Relaxed surfaces of La2MgGeO6 (Cc)

Miller indices refer to the conventional cell with roughly a = 11.1 Å, b = 11.0 Å, c = 9.5 Å, beta = 125.3°. A slab's termination, or an adsorbate's site, needn't be the most stable one. Unless it was free, the lattice is the bulk crystal's, which may come from another functional.

A (20-1) slab (8 Ge, 16 La, 8 Mg and 48 O atoms), relaxed in r2SCAN with the first 32 atoms held:
80
Lattice="9.5208 0 0 -3.161 8.9808 0 0 0 26.6658" pbc="T T F"
O 5.593 0.972 11.575
O -0.898 5.721 11.586
La 0.79 1.114 11.903
La 3.84 5.444 11.923
Ge 7.111 6.763 11.928
La 0.845 7.951 11.869
Ge 3.985 8.972 11.928
Mg 3.988 2.224 11.956
Mg 0.752 4.524 11.951
La 7.177 3.468 12.064
O 2.394 3.409 12.317
O 5.59 7.926 12.356
O 7.765 1.279 13.103
O 5.078 3.299 13.214
O -1.285 7.842 13.189
O 6.624 5.689 13.35
O 1.41 5.987 13.316
O -0.209 3.651 13.441
O 3.03 8.141 13.48
O 3.47 0.972 13.566
O 0.944 1.141 14.34
O 3.83 5.687 14.351
La 2.305 3.302 14.634
Ge 2.385 0.002 14.693
La 5.665 1.31 14.688
Mg -0.77 2.239 14.721
Mg 5.507 4.528 14.716
La -0.785 5.625 14.668
Ge 2.345 6.768 14.693
La 5.476 7.799 14.829
O 7.104 3.35 15.082
O 0.743 7.816 15.121
O 3.528 1.652 8.118
O 0.346 3.822 8.14
O 3.483 8.33 8.171
O 6.697 5.703 8.257
O 0.483 1.083 8.69
O 3.982 5.476 8.837
O 7.301 2.901 8.935
La 5.575 1.153 9.049
Ge -0.514 2.524 9.036
La 5.482 7.995 9.019
Mg 2.454 0.248 9.089
La 2.508 3.351 9.128
Ge 5.573 4.822 9.243
La -0.552 5.756 9.216
Mg 2.529 6.888 9.191
O 0.67 7.766 9.225
O 4.921 3.413 10.156
O 1.67 5.437 10.359
O 8.064 0.73 10.513
O -1.946 7.872 10.49
O 2.844 1.21 10.724
O -0.037 3.1 10.674
O 6.024 5.617 10.834
O 3.337 7.553 10.903
O -1.821 7.83 15.732
O 1.572 5.351 15.761
O 8.036 0.856 15.883
O 2.869 0.994 16.154
O 4.187 3.417 16.17
O 6.086 5.697 16.241
O 3.162 7.563 16.167
O 0.558 3.219 16.779
O 5.571 1.243 17.335
Ge 0.85 4.873 17.334
O -0.804 5.483 17.254
Mg -2.308 6.897 17.426
La 7.364 3.342 17.497
Mg 7.369 0.21 17.57
La 4.2 5.789 17.616
La 0.744 8.271 17.567
Ge 4.341 2.518 17.733
La 0.894 1.033 17.919
O 5.41 7.689 17.952
O 1.829 5.68 18.475
O -1.176 8.083 18.499
O 8.283 1.676 18.58
O 3.084 1.798 18.644
O 5.254 3.787 18.571

A (22-3) slab (16 Ge, 32 La, 16 Mg and 96 O atoms), relaxed in r2SCAN with the first 64 atoms held:
160
Lattice="7.8008 0 0 0.1042 22.039 0 0 0 26.5606" pbc="T T F"
O 6.953 3.389 11.629
O 6.735 14.29 11.554
La 2.885 0.741 11.814
La 6.665 0.779 11.789
O 6.835 8.585 11.79
Ge 0.979 3.436 11.917
Mg 4.852 3.439 11.938
La 3.051 6.151 11.914
La 6.864 6.194 11.901
Mg 0.986 8.888 11.878
Mg 4.887 8.943 11.944
La 2.799 11.655 11.903
La 6.876 11.713 11.891
Mg 1.012 14.398 11.878
Ge 4.928 14.417 11.874
O 6.885 19.602 11.861
Ge 4.955 19.926 11.874
Ge 1.051 19.969 11.913
O 2.982 20.275 11.947
O 2.934 9.263 12.009
La 2.965 17.065 12.003
La 7.048 17.091 12.005
O 3.105 14.448 12.163
O 2.78 3.514 12.294
O 5.191 15.872 13.015
O 1.212 18.506 13.033
O 5.184 21.406 12.991
O 0.746 1.833 13.094
O 5.059 5.113 13.139
O 1.128 7.199 13.127
O 0.85 12.82 13.058
O 5.228 10.521 13.24
O 4.764 18.794 13.32
O 0.627 4.612 13.448
O 0.729 15.636 13.446
O 5.024 2.245 13.508
O 0.757 10.088 13.485
O 5.115 13.227 13.476
O 0.804 21.071 13.518
O 4.679 7.689 13.621
O 2.763 0.505 14.304
O 3.086 11.643 14.379
La 2.797 9.032 14.539
O 2.968 16.839 14.54
Ge 0.957 0.632 14.624
Mg 4.841 0.613 14.628
O 2.913 5.817 14.611
Ge 0.983 6.141 14.624
La 6.818 8.995 14.565
Mg 4.919 17.142 14.628
La 3.009 19.967 14.641
Ge 4.88 6.184 14.663
O 6.811 6.49 14.697
Mg 0.984 11.693 14.688
Ge 4.912 11.69 14.667
La 2.997 14.447 14.651
La 6.985 14.404 14.664
Mg 1.02 17.196 14.694
La 6.732 19.909 14.654
La 3.076 3.306 14.755
La 6.794 3.28 14.753
O 6.867 17.516 14.759
O 6.934 0.663 14.913
O 6.713 11.768 15.044
O 4.835 2.661 8.064
O 4.962 8.077 8.121
O 0.895 10.154 8.121
O 0.963 15.402 8.104
O 1.007 20.783 8.1
O 0.864 4.414 8.235
O 4.851 13.281 8.183
O 4.997 19.109 8.168
O 3.254 17.072 8.832
O 2.803 6.1 8.855
La 2.91 14.566 8.97
Mg 0.958 0.545 9.145
O 2.924 0.461 9.077
Mg 4.836 0.912 9.071
La 6.693 3.393 9.145
La 3.02 3.455 9.083
Mg 4.849 6.316 9.116
La 3.1 8.844 9.123
La 6.912 14.517 9.076
Mg 1.086 17.1 9.148
La 2.949 20.171 9.092
O 6.811 0.773 9.203
Ge 1.025 5.927 9.221
O 6.977 6.225 9.245
La 6.837 8.794 9.169
Ge 0.981 11.501 9.23
O 2.992 11.505 9.173
O 6.63 17.139 9.218
Ge 4.909 17.645 9.153
La 7.017 20.115 9.166
Ge 4.872 11.897 9.291
O 6.855 11.953 9.253
O 1.166 13.18 9.989
O 1.161 7.655 10.066
O 5.052 10.257 10.064
O 4.781 4.623 10.214
O 4.723 15.458 10.337
O 1.19 18.825 10.307
O 1.252 2.272 10.435
O 5.06 21 10.379
O 4.603 7.398 10.738
O 4.685 1.829 10.801
O 0.881 10.606 10.773
O 1.14 16.041 10.788
O 4.711 18.313 10.833
O 1.124 5.057 10.863
O 4.719 12.749 10.904
O 0.889 21.443 10.862
O 1.143 7.752 15.611
O 4.835 20.944 15.649
O 1.186 2.097 15.7
O 5.002 4.738 15.734
O 5.038 15.436 15.714
O 4.714 10.121 15.752
O 1.159 13.365 15.813
O 1.352 18.682 15.893
O 0.82 5.011 16.047
O 1.252 21.376 16.202
O 4.639 1.902 16.254
O 4.691 7.41 16.282
O 4.531 12.82 16.266
O 1.071 10.532 16.53
O 4.758 18.323 16.559
O 0.847 15.838 16.793
O 6.674 8.875 17.249
O 6.816 3.314 17.333
Ge 4.858 9.042 17.259
Ge 4.931 14.624 17.288
Ge 1.089 19.788 17.31
O 7.049 19.936 17.259
Mg 0.966 3.142 17.428
La 6.786 6.054 17.449
Mg 1.005 8.598 17.387
O 6.61 13.997 17.41
Ge 1.217 14.209 17.386
La 6.796 17.378 17.407
La 6.764 0.764 17.476
O 2.851 3.617 17.471
Mg 4.847 3.611 17.467
La 2.89 6.003 17.528
La 2.963 11.473 17.544
La 6.886 11.589 17.472
O 3.039 14.576 17.473
La 2.931 17.327 17.545
Mg 4.872 20.214 17.456
La 2.913 0.715 17.551
O 3.077 8.978 17.604
O 2.829 20.007 17.757
O 0.951 1.388 18.436
O 0.93 6.911 18.375
O 4.987 10.572 18.362
O 5.001 16.05 18.365
O 0.935 18.291 18.43
O 5.011 21.908 18.427
O 4.909 5.393 18.464
O 1.084 12.89 18.505

A (221) slab (16 Ge, 32 La, 16 Mg and 96 O atoms), relaxed in r2SCAN with the first 64 atoms held:
160
Lattice="7.8008 0 0 -0.051 22.0014 0 0 0 26.5385" pbc="T T F"
O 2.895 10.411 11.558
O 2.866 21.35 11.565
O 2.78 5.197 11.796
La 2.759 12.943 11.778
La 6.779 12.968 11.815
La 2.943 2.044 11.863
La 6.666 2.057 11.921
O 6.953 4.533 11.923
Ge 0.979 4.82 11.875
Mg 4.852 4.841 11.872
Mg 0.947 10.282 11.933
Mg 4.849 10.348 11.878
Mg 0.934 15.782 11.933
Ge 4.851 15.778 11.914
O 3.027 16.067 11.882
La 2.919 18.555 11.873
La 6.907 18.569 11.915
Ge 0.935 21.317 11.871
Ge 4.839 21.279 11.914
La 3.076 7.659 11.994
La 6.794 7.657 12.02
O 6.657 15.459 12.042
O 6.796 10.195 12.236
O 6.768 21.267 12.238
O 1.114 19.798 12.948
O 4.699 0.728 13.041
O 1.295 3.398 13.049
O 5.024 6.417 13.06
O 4.64 12.03 13.125
O 5.037 17.385 13.097
O 1.219 8.674 13.209
O 1.173 14.151 13.185
O 1.147 0.442 13.33
O 4.558 9.106 13.443
O 4.483 20.109 13.448
O 4.625 3.644 13.482
O 0.746 6.004 13.474
O 4.594 14.678 13.518
O 0.772 16.968 13.506
O 1.089 11.538 13.617
O 6.801 2.172 14.313
O 6.772 13.111 14.32
La 6.665 4.703 14.533
Mg 0.954 2.109 14.633
La 2.885 4.729 14.57
O 6.934 7.828 14.637
La 6.826 10.316 14.627
Ge 4.841 13.078 14.626
La 6.799 15.806 14.617
Mg 0.907 18.603 14.627
Ge 4.834 18.582 14.63
O 6.635 18.959 14.551
Mg 4.854 2.042 14.688
Ge 0.957 7.538 14.669
Mg 4.841 7.543 14.688
La 3.013 10.329 14.67
Ge 0.944 13.039 14.669
La 2.721 15.819 14.675
O 3.008 18.294 14.678
La 6.931 21.421 14.749
O 2.763 7.22 14.796
La 2.849 21.419 14.775
O 2.902 1.956 14.991
O 2.874 13.027 14.993
O 4.726 20.454 8.05
O 0.957 0.153 8.125
O 4.897 3.891 8.132
O 4.766 9.059 8.117
O 0.956 11.132 8.078
O 0.984 16.566 8.119
O 1.019 5.933 8.205
O 4.747 14.825 8.245
O 6.799 18.683 8.92
O 7.112 2.241 8.961
O 6.843 7.56 8.971
La 6.919 10.366 9.008
O 6.688 13.217 8.996
La 6.68 21.037 8.979
Ge 0.96 1.597 9.138
O 2.714 1.981 9.135
Mg 4.895 2.168 9.121
La 6.836 4.732 9.051
La 3.035 4.773 9.125
La 2.863 10.33 9.138
Mg 0.944 12.902 9.069
O 3.062 12.865 9.105
Mg 0.914 18.329 9.115
La 2.927 21.093 9.094
Ge 4.987 7.731 9.241
Ge 4.857 13.307 9.209
La 6.945 15.818 9.159
La 2.818 15.873 9.221
Mg 4.861 18.651 9.161
Ge 0.963 7.327 9.313
O 2.884 18.586 9.294
O 2.871 7.462 9.382
O 4.986 6.06 10.001
O 0.877 8.986 10.066
O 5.078 11.583 10.094
O 1.06 14.578 10.228
O 5.094 0.447 10.338
O 1.118 3.771 10.327
O 5.057 16.929 10.403
O 0.765 20.269 10.366
O 0.715 11.844 10.73
O 0.804 0.95 10.843
O 4.76 3.189 10.788
O 4.988 8.644 10.77
O 0.766 17.396 10.811
O 4.951 19.814 10.849
O 0.695 6.448 10.88
O 4.708 14.153 10.865
O 4.983 11.463 15.62
O 1.001 20.32 15.64
O 0.756 3.798 15.707
O 1.102 9.127 15.747
O 0.768 14.481 15.737
O 5.1 17.136 15.713
O 4.988 5.827 15.817
O 5.131 0.571 15.918
O 5.013 14.195 16.059
O 0.667 11.792 16.223
O 4.633 19.906 16.207
O 0.689 6.483 16.291
O 0.765 17.316 16.273
O 0.723 0.911 16.512
O 4.755 8.694 16.512
O 4.927 3.367 16.926
O 2.899 15.764 17.21
Ge 0.888 4.605 17.274
O 2.636 5.021 17.273
Ge 0.952 10.167 17.279
Ge 4.81 21.453 17.337
La 2.863 1.954 17.446
Ge 5.112 5.047 17.419
La 2.856 7.533 17.376
O 2.715 10.517 17.384
Mg 4.857 10.619 17.427
Mg 0.9 15.614 17.441
Mg 4.839 16.055 17.387
La 2.791 18.405 17.404
O 2.95 21.494 17.362
La 6.775 7.719 17.464
O 6.93 10.166 17.462
La 2.917 13.198 17.532
La 6.766 18.409 17.523
Mg 0.89 21.01 17.465
La 6.797 13.271 17.624
O 6.582 21.137 17.601
La 6.794 1.846 17.682
O 6.944 5.024 17.72
O 6.73 15.69 17.66
O 1.022 8.634 18.342
O 0.966 3.167 18.361
O 4.858 12.3 18.428
O 4.742 17.81 18.397
O 0.961 19.309 18.406
O 4.831 0.895 18.511
O 4.779 6.37 18.487
O 1.028 13.844 18.499
